Relaxed structures from a DFT study of gaseous BeF2; name: beryllium difluoride

They can include metastable forms and fragments. An ion may have rearranged or come apart. Learned potentials proposed many of the starting structures.

The neutral form of BeF2 (1 Be and 2 F atoms, singlet), relaxed in ωB97X-D3(BJ):
3
pbc="F F F"
Be 0 0 0
F -1.228 0.147 0.624
F 1.228 -0.147 -0.624

The cation of BeF2 (1 Be and 2 F atoms, charge +1, doublet), relaxed in ωB97X-D3(BJ):
3
pbc="F F F"
Be -0.024 0.621 0.151
F 0.894 -0.137 -0.653
F -0.871 -0.484 0.501

The anion of BeF2 (1 Be and 2 F atoms, charge -1, doublet), relaxed in ωB97X-D3(BJ):
3
pbc="F F F"
Be -0.138 -0.299 -0.208
F -1.107 0.293 0.678
F 1.245 0.006 -0.471
